Relaxed structures: P-3m1 MgCl2(0001) on P41212 SiO2(101)

7 cells of MgCl2(0001) on 2 of SiO2(101), with [1-540] along [1-1-1]; the film is strained by +3.6% and +2.1% in the plane and −1.7% along its normal. The learned potential PET-MAD placed the film on the substrate, for up to three pairs of terminations. DFT then relaxed up to 6 Å on each side of the interface, with the rest of the substrate held and the rest of the film rigid, and the same atoms of each slab alone.

The interface (56 Cl, 28 Mg, 80 O and 40 Si atoms), relaxed in r2SCAN+rVV10:
204
Lattice="4.9536 8.4577 0 -4.9536 8.4577 0 0 0 56" pbc="T T F"
O -1.046 5.023 7.011
O -1.047 13.48 7.011
Si -0.746 5.911 8.227
O -1.033 7.579 8.165
O 3.921 7.579 8.165
Si -0.746 14.369 8.227
O 0.823 5.942 8.767
O 0.823 14.4 8.767
O -0.398 1.629 8.977
O -2.837 9.314 8.977
O 2.117 9.314 8.977
O -0.398 10.087 8.977
Si 1.109 2.041 9.084
Si 1.109 10.499 9.084
Si -1.317 8.712 9.213
Si 3.637 8.712 9.213
O 1.571 3.469 9.429
O 1.571 11.927 9.429
O -1.627 5.465 9.588
O -1.627 13.923 9.588
Si 1.78 5.123 9.721
Si 1.78 13.581 9.721
O -1.165 8.297 10.755
O 3.789 8.297 10.755
O 1.321 5.317 11.246
O 1.321 13.775 11.246
Si -0.966 8.776 12.293
Si 3.987 8.776 12.293
O -1.3 10.358 12.295
O 3.653 10.358 12.295
Si 0.964 4.868 12.735
O -4.385 8.535 12.724
O 0.569 8.535 12.724
Si 0.964 13.326 12.735
O -0.569 4.381 12.828
O -0.569 12.838 12.828
O 1.908 3.646 13.201
O 1.908 12.104 13.201
Si -1.513 3.158 13.294
O -1.908 7.95 13.305
O 3.046 7.95 13.305
Si -1.513 11.616 13.294
O 1.174 6.131 13.714
Si -3.441 7.708 13.739
Si 1.512 7.708 13.739
O 1.174 14.589 13.714
O -1.174 2.687 14.799
O -1.174 11.144 14.799
O -3.651 8.242 15.245
O 1.303 8.242 15.245
Si -0.964 3.22 16.306
O -1.302 4.797 16.33
Si -0.964 11.678 16.306
O -1.303 13.255 16.33
O 0.569 2.978 16.739
O 0.569 11.436 16.739
O -0.569 7.282 16.843
Si -3.989 7.77 16.75
Si 0.964 7.77 16.75
O -0.569 15.74 16.843
O -3.046 6.547 17.216
O 1.908 6.547 17.216
Si -1.513 6.06 17.309
Si 3.441 6.06 17.309
O -1.908 10.851 17.32
O 3.046 10.851 17.32
O -3.779 9.033 17.729
O 1.174 9.033 17.729
Si -3.441 10.61 17.754
Si 1.512 10.61 17.754
O -1.174 5.588 18.814
O -1.174 14.046 18.814
O 1.302 2.685 19.26
O 1.303 11.143 19.26
Si -0.964 6.121 20.321
O -1.302 7.698 20.345
O 3.651 7.698 20.345
Si -0.964 14.579 20.321
Si 0.964 2.213 20.765
O 0.569 5.88 20.754
Si 0.964 10.671 20.765
O 0.569 14.337 20.754
O -0.569 1.726 20.858
O -0.569 10.183 20.858
O -3.046 9.449 21.231
O 1.908 9.449 21.231
O -1.908 5.295 21.335
O 3.046 5.295 21.335
Si -1.513 8.961 21.324
Si 3.441 8.961 21.324
O 1.173 3.475 21.747
O 1.174 11.933 21.741
Si 1.513 13.509 21.75
Si 1.513 5.053 21.783
O -1.2 8.463 22.804
O 3.786 8.533 22.853
O 1.274 14.05 23.244
O 1.333 5.532 23.318
Si -1.044 8.799 24.363
Si 4.081 8.838 24.421
O -0.866 1.995 24.636
O -1.626 10.301 24.633
O -0.522 12.74 24.631
Si 0.996 13.308 24.643
O 0.525 8.745 24.688
Si 0.988 5.133 24.848
O -4.379 8.28 24.832
O 1.985 12.034 24.805
O -0.53 4.574 24.928
O -1.861 7.704 25.2
Si -1.46 3.321 25.293
Si -1.546 11.73 25.337
O 1.956 3.942 25.405
O 2.971 8.187 25.38
O 1.134 6.406 25.8
Si -3.352 7.514 25.842
Si 1.419 8.018 25.839
O 1.227 14.374 25.815
Cl -1.588 3.17 27.348
O -3.356 8.014 27.328
O 1.071 8.618 27.252
Cl -0.76 11.416 27.251
Cl -3.673 10.473 28.711
Cl -0.638 6.516 28.885
Cl 3.575 8.424 28.862
Cl 2.359 5.227 29.045
Mg -2.674 7.978 29.025
Mg 1.085 8.406 29.066
Cl 0.999 14.079 29.13
Mg -2.006 11.578 29.972
Cl -0.849 9.491 30.313
Mg -0.971 15.027 30.334
Mg -0.327 1.587 30.362
Mg 0.43 5.527 30.778
Cl 2.452 10.773 31.056
Mg 1.686 12.978 31.067
Cl -4.227 8.126 31.409
Cl 1.815 7.319 31.529
Cl 1.004 3.346 31.687
Cl -0.618 12.896 31.765
Cl -1.587 5.752 32.082
Cl -0.98 3.704 34.818
Cl 2.559 4.912 34.818
Cl -0.272 7.329 34.818
Cl 3.266 8.537 34.818
Cl -3.103 9.745 34.818
Cl 0.436 10.954 34.818
Cl 1.143 14.578 34.818
Mg -0.273 1.69 36.146
Mg 0.435 5.315 36.146
Mg -2.396 7.732 36.146
Mg 1.143 8.94 36.146
Mg -1.688 11.356 36.146
Mg 1.85 12.565 36.146
Mg -0.981 14.981 36.146
Cl 1.143 3.301 37.472
Cl -1.688 5.718 37.472
Cl 1.85 6.926 37.472
Cl -4.519 8.134 37.472
Cl -0.981 9.343 37.472
Cl 2.558 10.551 37.472
Cl -0.273 12.967 37.472
Cl -0.98 3.704 40.562
Cl 2.559 4.912 40.562
Cl -0.272 7.329 40.562
Cl 3.266 8.537 40.562
Cl -3.103 9.745 40.562
Cl 0.436 10.954 40.562
Cl 1.143 14.578 40.562
Mg -0.273 1.69 41.89
Mg 0.435 5.315 41.89
Mg -2.396 7.732 41.89
Mg 1.143 8.94 41.89
Mg -1.688 11.356 41.89
Mg 1.85 12.565 41.89
Mg -0.981 14.981 41.89
Cl 1.143 3.301 43.216
Cl -1.688 5.718 43.216
Cl 1.85 6.926 43.216
Cl -4.519 8.134 43.216
Cl -0.981 9.343 43.216
Cl 2.558 10.551 43.216
Cl -0.273 12.967 43.216
Cl -0.963 3.699 46.298
Cl 2.575 4.908 46.298
Cl -0.256 7.324 46.298
Cl 3.283 8.532 46.298
Cl -3.086 9.741 46.298
Cl 0.452 10.949 46.298
Cl 1.16 14.573 46.298
Mg -0.254 1.686 47.625
Mg 0.454 5.31 47.625
Mg -2.377 7.727 47.625
Mg 1.162 8.935 47.625
Mg -1.669 11.352 47.625
Mg 1.869 12.56 47.625
Mg -0.961 14.976 47.625
Cl 1.159 3.296 48.963
Cl -1.672 5.712 48.963
Cl 1.866 6.92 48.963
Cl -4.503 8.129 48.963
Cl -0.964 9.337 48.963
Cl 2.574 10.545 48.963
Cl -0.257 12.962 48.963

The strained slab of P-3m1 MgCl2(0001) alone (56 Cl and 28 Mg atoms), relaxed in r2SCAN+rVV10:
84
Lattice="4.9536 8.4577 0 -4.9536 8.4577 0 0 0 33.6" pbc="T T F"
Cl -1.006 3.705 6.861
Cl 2.533 4.913 6.862
Cl -0.299 7.329 6.86
Cl 3.24 8.539 6.861
Cl -3.129 9.746 6.861
Cl 0.409 10.953 6.861
Cl 1.118 14.579 6.86
Mg -0.3 1.693 8.197
Mg 0.408 5.318 8.198
Mg -2.422 7.734 8.196
Mg 1.115 8.941 8.197
Mg -1.715 11.358 8.198
Mg 1.823 12.567 8.197
Mg -1.006 14.984 8.197
Cl 1.118 3.301 9.524
Cl -1.714 5.719 9.524
Cl 1.827 6.927 9.526
Cl -4.543 8.136 9.524
Cl -1.006 9.343 9.525
Cl 2.532 10.551 9.524
Cl -0.298 12.968 9.525
Cl -0.984 3.691 12.595
Cl 2.555 4.899 12.595
Cl -0.276 7.316 12.595
Cl 3.262 8.524 12.595
Cl -3.107 9.732 12.595
Cl 0.432 10.941 12.595
Cl 1.14 14.565 12.595
Mg -0.277 1.677 13.923
Mg 0.431 5.302 13.923
Mg -2.4 7.719 13.923
Mg 1.139 8.927 13.923
Mg -1.692 11.344 13.923
Mg 1.847 12.552 13.923
Mg -0.984 14.968 13.923
Cl 1.139 3.289 15.249
Cl -1.692 5.705 15.249
Cl 1.847 6.913 15.249
Cl -4.522 8.122 15.249
Cl -0.984 9.33 15.249
Cl 2.554 10.538 15.249
Cl -0.277 12.955 15.249
Cl -0.984 3.691 18.339
Cl 2.555 4.899 18.339
Cl -0.276 7.316 18.339
Cl 3.262 8.524 18.339
Cl -3.107 9.732 18.339
Cl 0.432 10.941 18.339
Cl 1.14 14.565 18.339
Mg -0.277 1.677 19.667
Mg 0.431 5.302 19.667
Mg -2.4 7.719 19.667
Mg 1.139 8.927 19.667
Mg -1.692 11.344 19.667
Mg 1.847 12.552 19.667
Mg -0.984 14.968 19.667
Cl 1.139 3.289 20.993
Cl -1.692 5.705 20.993
Cl 1.847 6.913 20.993
Cl -4.522 8.122 20.993
Cl -0.984 9.33 20.993
Cl 2.554 10.538 20.993
Cl -0.277 12.955 20.993
Cl -0.967 3.687 24.076
Cl 2.571 4.895 24.076
Cl -0.259 7.311 24.076
Cl 3.279 8.52 24.076
Cl -3.09 9.728 24.076
Cl 0.448 10.936 24.076
Cl 1.156 14.561 24.076
Mg -0.257 1.673 25.402
Mg 0.45 5.298 25.402
Mg -2.38 7.714 25.402
Mg 1.158 8.922 25.402
Mg -1.673 11.339 25.402
Mg 1.866 12.547 25.402
Mg -0.965 14.964 25.402
Cl 1.155 3.283 26.74
Cl -1.676 5.699 26.74
Cl 1.863 6.908 26.74
Cl -4.506 8.116 26.74
Cl -0.968 9.324 26.74
Cl 2.57 10.532 26.74
Cl -0.26 12.949 26.74
